Relaxed structures from a DFT study of Co on B's site in BAs (F-43m)

They can include metastable forms and reference structures, such as a clean host or a free molecule. Learned potentials proposed many of the starting structures, and made any amorphous part.

A periodic cell (As108B107Co, charge -1, net moment 3 μB), relaxed in HSE06:
216
Lattice="0 14.3535 0 -14.3535 0 0 0 0 14.3535" pbc="T T T"
B -9.568 0 0
B -4.785 0 0
Co 0 0 0
B -11.924 2.43 0.017
B -7.177 2.393 0
B -9.551 4.802 0.003
B 0 4.785 0
B -11.96 7.177 0
B -7.177 7.177 0
B -2.393 7.177 0
B -4.802 9.551 0.003
B 0 9.568 0
B -2.43 11.923 0.016
B -7.177 11.96 0
As -8.373 1.197 1.197
As -3.585 1.194 1.194
As -10.738 3.616 1.195
As -5.982 3.59 1.196
As -1.194 3.585 1.194
As -13.157 5.981 1.197
As -8.365 5.988 1.197
As -3.591 5.982 1.196
As -10.763 8.372 1.196
As -5.989 8.365 1.197
As -1.197 8.373 1.197
As -3.616 10.738 1.195
As -13.16 10.768 1.194
As -8.372 10.763 1.196
As -10.769 13.16 1.194
As -5.981 13.157 1.197
As -13.054 1.3 1.3
As -1.3 13.053 1.3
B -11.924 0.016 2.43
B -7.177 0 2.393
B -14.337 2.43 2.43
B -9.563 2.396 2.396
B -4.784 2.389 2.389
B -11.957 4.79 2.396
B -7.176 4.786 2.394
B -2.389 4.783 2.389
B -9.568 7.178 2.394
B -4.786 7.175 2.394
B 0 7.177 2.393
B -11.964 9.57 2.389
B -7.178 9.567 2.394
B -2.396 9.563 2.396
B -0.016 11.923 2.43
B -9.57 11.964 2.389
B -4.791 11.957 2.396
B -2.43 14.337 2.43
As -10.738 1.195 3.616
As -5.982 1.196 3.591
As -1.194 1.194 3.585
As -13.159 3.616 3.616
As -8.37 3.59 3.591
As -3.586 3.586 3.586
As -10.763 5.984 3.591
As -5.98 5.979 3.589
As -1.196 5.982 3.591
As -13.158 8.372 3.591
As -8.374 8.374 3.589
As -3.591 8.369 3.591
As -1.195 10.738 3.616
As -10.768 10.768 3.586
As -5.984 10.763 3.591
As -13.16 13.16 3.585
As -8.372 13.157 3.591
As -3.616 13.159 3.616
B -9.551 0.003 4.803
B 0 0 4.785
B -11.957 2.396 4.791
B -7.176 2.393 4.786
B -2.389 2.389 4.784
B -14.351 4.802 4.803
B -9.568 4.785 4.785
B -4.783 4.783 4.783
B -11.96 7.178 4.786
B -7.177 7.177 4.785
B -2.394 7.175 4.786
B -9.571 9.57 4.783
B -4.785 9.568 4.785
B -0.003 9.551 4.802
B -11.964 11.964 4.784
B -7.178 11.96 4.786
B -2.396 11.957 4.791
B -4.802 14.351 4.802
As -13.157 1.197 5.981
As -8.365 1.196 5.989
As -3.591 1.196 5.982
As -10.763 3.59 5.984
As -5.98 3.589 5.98
As -1.196 3.59 5.982
As -13.157 5.988 5.989
As -8.373 5.981 5.981
As -3.589 5.979 5.98
As -10.765 8.374 5.98
As -5.981 8.372 5.981
As -1.197 8.365 5.989
As -13.158 10.763 5.982
As -8.374 10.764 5.98
As -3.591 10.763 5.984
As -10.763 13.157 5.982
As -5.989 13.157 5.989
As -1.197 13.157 5.981
B -11.96 0 7.177
B -7.177 0 7.177
B -2.393 0 7.177
B -9.568 2.393 7.178
B -4.786 2.393 7.176
B 0 2.393 7.177
B -11.96 4.786 7.178
B -7.177 4.784 7.177
B -2.394 4.786 7.176
B -9.569 7.177 7.177
B -4.785 7.177 7.177
B 0 7.177 7.177
B -11.96 9.567 7.176
B -7.177 9.569 7.177
B -2.394 9.567 7.178
B -9.568 11.96 7.176
B -4.786 11.96 7.178
B 0 11.96 7.177
As -10.763 1.196 8.372
As -5.989 1.196 8.365
As -1.197 1.197 8.373
As -13.158 3.59 8.372
As -8.374 3.589 8.374
As -3.591 3.59 8.37
As -10.765 5.979 8.374
As -5.981 5.981 8.373
As -1.197 5.988 8.365
As -13.157 8.365 8.365
As -8.373 8.372 8.373
As -3.589 8.374 8.374
As -10.763 10.763 8.37
As -5.98 10.764 8.374
As -1.196 10.763 8.372
As -13.157 13.157 8.373
As -8.365 13.157 8.365
As -3.591 13.157 8.372
B -4.803 0.003 9.551
B 0 0 9.568
B -11.964 2.389 9.57
B -7.178 2.393 9.568
B -2.396 2.396 9.563
B -9.571 4.783 9.571
B -4.785 4.785 9.568
B -0.003 4.802 9.551
B -11.96 7.175 9.568
B -7.177 7.177 9.569
B -2.394 7.178 9.568
B -14.351 9.551 9.551
B -9.568 9.568 9.568
B -4.783 9.57 9.571
B -11.957 11.957 9.563
B -7.176 11.96 9.568
B -2.389 11.964 9.57
B -9.551 14.351 9.551
As -3.616 1.195 10.738
As -1.195 3.616 10.738
As -13.159 10.738 10.738
As -10.738 13.159 10.738
As -13.16 1.194 10.769
As -8.372 1.196 10.763
As -10.768 3.586 10.768
As -5.984 3.59 10.763
As -13.158 5.982 10.763
As -8.374 5.979 10.765
As -3.591 5.984 10.763
As -10.763 8.369 10.763
As -5.98 8.374 10.765
As -1.196 8.372 10.763
As -8.37 10.763 10.763
As -3.586 10.768 10.768
As -5.982 13.157 10.763
As -1.194 13.16 10.769
B -2.43 0.016 11.924
B -0.017 2.43 11.924
B -14.337 11.923 11.924
B -11.924 14.337 11.924
B -7.177 0 11.96
B -9.57 2.389 11.964
B -4.791 2.396 11.957
B -11.964 4.783 11.964
B -7.178 4.786 11.96
B -2.396 4.79 11.957
B -9.568 7.175 11.96
B -4.786 7.178 11.96
B 0 7.177 11.96
B -11.957 9.563 11.957
B -7.176 9.567 11.96
B -2.389 9.57 11.964
B -9.563 11.957 11.957
B -4.784 11.964 11.964
As -1.3 1.3 13.054
As -13.054 13.053 13.054
As -10.769 1.194 13.16
As -5.981 1.197 13.157
As -13.16 3.585 13.16
As -8.372 3.59 13.158
As -3.616 3.616 13.159
As -10.763 5.982 13.158
As -5.989 5.989 13.157
As -1.197 5.981 13.157
As -13.157 8.373 13.157
As -8.365 8.365 13.157
As -3.591 8.372 13.158
As -10.738 10.738 13.159
As -5.982 10.763 13.158
As -1.194 10.768 13.16
As -8.373 13.157 13.157
As -3.585 13.16 13.16
B -2.43 2.43 14.337
B -11.924 11.923 14.337
B -4.803 4.802 14.351
B -9.551 9.551 14.351

A periodic cell (As108B107Co, net moment 2 μB), relaxed in HSE06:
216
Lattice="0 14.3535 0 -14.3535 0 0 0 0 14.3535" pbc="T T T"
B -9.561 0 0
B -4.791 0 0
Co -0.001 0 0
B -7.176 2.395 0
B -11.902 2.452 0.003
B -9.546 4.808 -0.001
B -4.807 4.808 0.001
B 0 4.792 0
B -11.958 7.177 0
B -7.177 7.177 0
B -2.395 7.177 0
B -9.546 9.546 0.001
B -4.807 9.546 0
B 0 9.562 0
B -2.452 11.902 0.004
B -7.176 11.959 0
As -8.369 1.198 1.198
As -3.599 1.2 1.193
As -10.725 3.628 1.197
As -5.984 3.594 1.197
As -1.2 3.599 1.193
As -13.155 5.985 1.198
As -8.363 5.991 1.198
As -3.593 5.985 1.197
As -10.76 8.369 1.198
As -5.99 8.363 1.198
As -1.198 8.37 1.198
As -3.628 10.726 1.197
As -13.153 10.755 1.194
As -8.368 10.76 1.198
As -10.753 13.153 1.194
As -5.984 13.156 1.198
As -13.033 1.319 1.258
As -1.319 13.034 1.26
B -11.931 0.005 2.405
B -7.176 0 2.395
B -14.348 2.422 2.404
B -9.56 2.399 2.394
B -4.79 2.394 2.393
B -11.955 4.793 2.394
B -7.176 4.788 2.395
B -2.394 4.79 2.393
B -9.566 7.177 2.395
B -4.787 7.177 2.395
B 0 7.177 2.395
B -11.959 9.564 2.393
B -7.177 9.566 2.395
B -2.398 9.56 2.394
B -0.006 11.93 2.406
B -9.563 11.96 2.394
B -4.793 11.955 2.394
B -2.423 14.347 2.406
As -10.743 1.199 3.603
As -5.983 1.197 3.592
As -1.191 1.191 3.575
As -13.154 3.61 3.602
As -8.368 3.592 3.593
As -3.587 3.588 3.587
As -10.762 5.985 3.593
As -5.98 5.98 3.591
As -1.197 5.984 3.592
As -13.156 8.37 3.592
As -8.373 8.374 3.591
As -3.591 8.369 3.593
As -1.199 10.743 3.604
As -10.766 10.766 3.587
As -5.985 10.762 3.593
As -13.162 13.162 3.575
As -8.37 13.157 3.592
As -3.61 13.155 3.603
B -9.557 0 4.795
B -4.796 0 4.796
B 0 0 4.779
B -11.96 2.393 4.785
B -7.176 2.394 4.789
B -2.388 2.388 4.778
B -9.569 4.785 4.787
B -4.783 4.784 4.785
B 0 4.796 4.795
B -11.96 7.177 4.789
B -7.176 7.177 4.786
B -2.393 7.176 4.789
B -9.57 9.57 4.785
B -4.784 9.569 4.787
B 0 9.557 4.796
B -11.965 11.965 4.778
B -7.177 11.96 4.789
B -2.393 11.96 4.785
As -13.158 1.196 5.979
As -8.369 1.197 5.987
As -3.587 1.195 5.979
As -10.764 3.589 5.982
As -5.979 3.589 5.982
As -1.195 3.587 5.979
As -13.156 5.984 5.987
As -8.372 5.981 5.982
As -3.588 5.979 5.982
As -10.764 8.375 5.982
As -5.981 8.373 5.982
As -1.197 8.369 5.987
As -13.158 10.767 5.979
As -8.374 10.765 5.982
As -3.589 10.765 5.983
As -10.766 13.159 5.979
As -5.984 13.156 5.987
As -1.195 13.158 5.979
B -11.962 0 7.177
B -7.176 0 7.177
B -2.391 0 7.177
B -9.57 2.392 7.179
B -4.783 2.392 7.175
B 0 2.391 7.177
B -11.961 4.783 7.179
B -7.176 4.785 7.177
B -2.392 4.783 7.175
B -9.569 7.177 7.177
B -4.784 7.177 7.177
B 0 7.177 7.177
B -11.961 9.571 7.175
B -7.176 9.569 7.177
B -2.392 9.571 7.179
B -9.57 11.962 7.175
B -4.783 11.962 7.179
B 0 11.963 7.177
As -10.766 1.196 8.375
As -5.984 1.198 8.367
As -1.195 1.196 8.375
As -13.158 3.587 8.375
As -8.374 3.589 8.372
As -3.588 3.589 8.372
As -10.764 5.979 8.372
As -5.981 5.981 8.372
As -1.197 5.985 8.367
As -13.156 8.37 8.367
As -8.372 8.373 8.372
As -3.588 8.375 8.373
As -10.764 10.765 8.372
As -5.979 10.765 8.373
As -1.195 10.767 8.375
As -13.158 13.158 8.376
As -8.369 13.157 8.367
As -3.586 13.159 8.375
B -9.557 0 9.559
B -4.796 0 9.559
B 0 0 9.575
B -11.965 2.389 9.576
B -7.177 2.394 9.565
B -2.393 2.394 9.569
B -9.57 4.784 9.569
B -4.784 4.785 9.567
B 0 4.797 9.559
B -11.96 7.177 9.565
B -7.176 7.177 9.568
B -2.393 7.178 9.565
B -9.569 9.569 9.567
B -4.783 9.57 9.569
B 0 9.558 9.559
B -11.96 11.961 9.569
B -7.176 11.96 9.566
B -2.388 11.966 9.577
As -13.162 1.192 10.779
As -8.37 1.197 10.762
As -3.61 1.199 10.751
As -10.766 3.588 10.767
As -5.985 3.592 10.761
As -1.198 3.611 10.751
As -13.156 5.984 10.762
As -8.373 5.98 10.763
As -3.591 5.985 10.761
As -10.762 8.369 10.761
As -5.979 8.374 10.763
As -1.197 8.371 10.762
As -13.154 10.744 10.752
As -8.368 10.762 10.761
As -3.587 10.766 10.768
As -10.743 13.155 10.751
As -5.983 13.157 10.762
As -1.191 13.163 10.779
B -2.422 0.006 11.949
B -0.006 2.424 11.948
B -11.93 14.348 11.949
B -7.176 0 11.959
B -9.563 2.395 11.96
B -4.793 2.399 11.96
B -11.959 4.79 11.961
B -7.177 4.788 11.959
B -2.398 4.794 11.96
B -9.566 7.177 11.959
B -4.787 7.177 11.959
B 0 7.177 11.959
B -11.955 9.561 11.96
B -7.176 9.566 11.959
B -2.394 9.564 11.961
B -14.348 11.932 11.95
B -9.56 11.955 11.96
B -4.789 11.96 11.961
As -1.318 1.321 13.094
As -13.032 13.036 13.095
As -10.753 1.201 13.16
As -5.984 1.198 13.156
As -13.153 3.6 13.16
As -8.368 3.594 13.157
As -3.627 3.628 13.157
As -10.76 5.985 13.157
As -5.99 5.991 13.156
As -1.198 5.985 13.156
As -13.155 8.37 13.157
As -8.363 8.363 13.156
As -3.593 8.369 13.157
As -10.725 10.726 13.157
As -5.984 10.76 13.157
As -1.2 10.755 13.161
As -8.369 13.156 13.156
As -3.599 13.153 13.161
B -2.451 2.452 14.35
B -11.902 11.903 14.351

A periodic cell (As108B107Co, net moment 2 μB), relaxed in HSE06:
216
Lattice="0 14.3535 0 -14.3535 0 0 0 0 14.3535" pbc="T T T"
B -9.562 0 0
B -4.792 0 0
Co 0 0 0
B -7.177 2.395 0
B -11.902 2.451 0.003
B -9.546 4.808 -0.001
B -4.808 4.808 0.001
B 0 4.792 0
B -11.958 7.177 0
B -7.177 7.177 0
B -2.395 7.177 0
B -9.546 9.546 0
B -4.808 9.546 -0.001
B 0 9.562 0
B -2.451 11.902 0.003
B -7.177 11.959 0
As -8.369 1.198 1.197
As -3.599 1.201 1.193
As -10.726 3.628 1.197
As -5.985 3.594 1.197
As -1.201 3.6 1.193
As -13.156 5.985 1.197
As -8.363 5.991 1.197
As -3.594 5.985 1.197
As -10.76 8.369 1.197
As -5.991 8.363 1.197
As -1.198 8.37 1.197
As -3.628 10.726 1.197
As -13.153 10.755 1.193
As -8.369 10.76 1.197
As -10.754 13.153 1.193
As -5.984 13.156 1.197
As -13.034 1.32 1.259
As -1.32 13.035 1.26
B -11.931 0.006 2.404
B -7.177 0 2.394
B -14.348 2.423 2.404
B -9.56 2.399 2.393
B -4.79 2.394 2.393
B -11.955 4.794 2.393
B -7.177 4.788 2.395
B -2.394 4.79 2.393
B -9.566 7.177 2.395
B -4.788 7.177 2.395
B 0 7.177 2.394
B -11.96 9.564 2.393
B -7.177 9.566 2.395
B -2.399 9.56 2.394
B -0.006 11.931 2.405
B -9.564 11.96 2.393
B -4.794 11.955 2.394
B -2.423 14.348 2.405
As -10.744 1.199 3.602
As -5.983 1.197 3.592
As -1.191 1.191 3.575
As -13.155 3.61 3.602
As -8.369 3.592 3.593
As -3.588 3.588 3.586
As -10.762 5.985 3.593
As -5.98 5.98 3.591
As -1.197 5.984 3.592
As -13.157 8.37 3.591
As -8.374 8.374 3.591
As -3.592 8.369 3.593
As -1.199 10.744 3.602
As -10.766 10.766 3.586
As -5.985 10.762 3.593
As -13.163 13.163 3.574
As -8.37 13.157 3.591
As -3.61 13.155 3.603
B -9.558 0 4.794
B -4.796 0 4.795
B 0 0 4.779
B -11.961 2.393 4.784
B -7.177 2.394 4.788
B -2.388 2.388 4.777
B -9.569 4.785 4.786
B -4.784 4.784 4.785
B 0 4.796 4.795
B -11.96 7.177 4.788
B -7.177 7.177 4.785
B -2.394 7.177 4.788
B -9.57 9.57 4.784
B -4.785 9.569 4.786
B 0 9.558 4.795
B -11.965 11.965 4.777
B -7.177 11.96 4.788
B -2.393 11.961 4.784
As -13.158 1.196 5.978
As -8.369 1.197 5.986
As -3.587 1.195 5.979
As -10.765 3.589 5.982
As -5.979 3.589 5.981
As -1.195 3.587 5.979
As -13.156 5.985 5.986
As -8.373 5.981 5.981
As -3.589 5.979 5.981
As -10.765 8.375 5.981
As -5.981 8.373 5.981
As -1.197 8.369 5.986
As -13.158 10.767 5.979
As -8.375 10.765 5.981
As -3.589 10.765 5.982
As -10.767 13.159 5.979
As -5.985 13.156 5.986
As -1.196 13.158 5.978
B -11.962 0 7.176
B -7.177 0 7.176
B -2.391 0 7.176
B -9.571 2.392 7.178
B -4.783 2.392 7.175
B 0 2.391 7.176
B -11.962 4.783 7.178
B -7.177 4.785 7.176
B -2.392 4.783 7.175
B -9.569 7.177 7.176
B -4.784 7.177 7.176
B 0 7.177 7.176
B -11.962 9.571 7.175
B -7.177 9.569 7.176
B -2.392 9.571 7.178
B -9.571 11.962 7.175
B -4.783 11.962 7.178
B 0 11.963 7.176
As -10.767 1.195 8.374
As -5.984 1.197 8.367
As -1.196 1.196 8.375
As -13.158 3.587 8.374
As -8.375 3.589 8.372
As -3.589 3.589 8.371
As -10.765 5.979 8.372
As -5.981 5.981 8.372
As -1.197 5.985 8.367
As -13.156 8.369 8.367
As -8.373 8.373 8.372
As -3.589 8.375 8.372
As -10.765 10.765 8.371
As -5.979 10.765 8.372
As -1.195 10.767 8.374
As -13.158 13.158 8.375
As -8.369 13.156 8.367
As -3.587 13.159 8.374
B -9.557 0 9.558
B -4.796 0 9.558
B 0 0 9.574
B -11.965 2.388 9.576
B -7.177 2.394 9.565
B -2.393 2.393 9.569
B -9.57 4.784 9.568
B -4.785 4.785 9.567
B 0 4.796 9.558
B -11.96 7.177 9.565
B -7.177 7.177 9.568
B -2.394 7.177 9.565
B -9.569 9.569 9.567
B -4.783 9.57 9.568
B 0 9.558 9.558
B -11.96 11.961 9.569
B -7.176 11.96 9.565
B -2.388 11.966 9.576
As -13.162 1.191 10.778
As -8.37 1.197 10.761
As -3.61 1.199 10.751
As -10.766 3.588 10.767
As -5.985 3.592 10.76
As -1.199 3.61 10.751
As -13.157 5.984 10.761
As -8.374 5.98 10.762
As -3.592 5.985 10.76
As -10.762 8.369 10.76
As -5.98 8.374 10.762
As -1.197 8.37 10.761
As -13.155 10.744 10.75
As -8.368 10.762 10.76
As -3.587 10.766 10.767
As -10.743 13.155 10.75
As -5.983 13.157 10.761
As -1.191 13.163 10.778
B -2.422 0.006 11.949
B -0.006 2.423 11.948
B -14.348 11.931 11.948
B -11.93 14.348 11.948
B -7.177 0 11.959
B -9.564 2.394 11.96
B -4.793 2.399 11.96
B -11.959 4.79 11.96
B -7.177 4.788 11.958
B -2.399 4.794 11.959
B -9.566 7.177 11.958
B -4.787 7.177 11.958
B 0 7.177 11.959
B -11.955 9.56 11.959
B -7.177 9.566 11.958
B -2.394 9.564 11.96
B -9.56 11.955 11.959
B -4.79 11.96 11.96
As -1.319 1.32 13.094
As -13.033 13.034 13.093
As -10.754 1.201 13.16
As -5.984 1.198 13.156
As -13.153 3.6 13.16
As -8.369 3.594 13.156
As -3.628 3.628 13.156
As -10.76 5.985 13.156
As -5.991 5.991 13.156
As -1.198 5.985 13.156
As -13.156 8.37 13.156
As -8.363 8.363 13.156
As -3.593 8.369 13.156
As -10.726 10.726 13.156
As -5.985 10.76 13.156
As -1.2 10.755 13.16
As -8.369 13.156 13.156
As -3.599 13.153 13.16
B -2.451 2.452 14.35
B -11.902 11.902 14.35
